Relaxed structures from a DFT study of a free-standing 0.58 nm diameter [100] nanowire of RhAl (Pm-3m); 6 atoms per repeat

They can include metastable forms, forms that only their symmetry keeps from distorting, and reference structures, such as a clean host or a free molecule. Many lattices were held, and may come from another functional.

A wire (3 Al and 3 Rh atoms), relaxed in PBEsol:
6
Lattice="2.9774 0 0 0 15.7 0 0 -7.85 13.5966" pbc="T F F"
Al 1.489 4.625 4.744
Rh 0 3.172 6.045
Rh 0 5.998 6.083
Al 1.489 1.871 7.498
Al 1.489 4.676 7.549
Rh 0 3.209 8.871

A wire (3 Al and 3 Rh atoms), relaxed in r2SCAN:
6
Lattice="2.9774 0 0 0 15.7 0 0 -7.85 13.5966" pbc="T F F"
Al 1.489 4.624 4.75
Rh 0 3.169 6.042
Rh 0 6.004 6.083
Al 1.489 1.876 7.497
Al 1.489 4.668 7.541
Rh 0 3.209 8.877
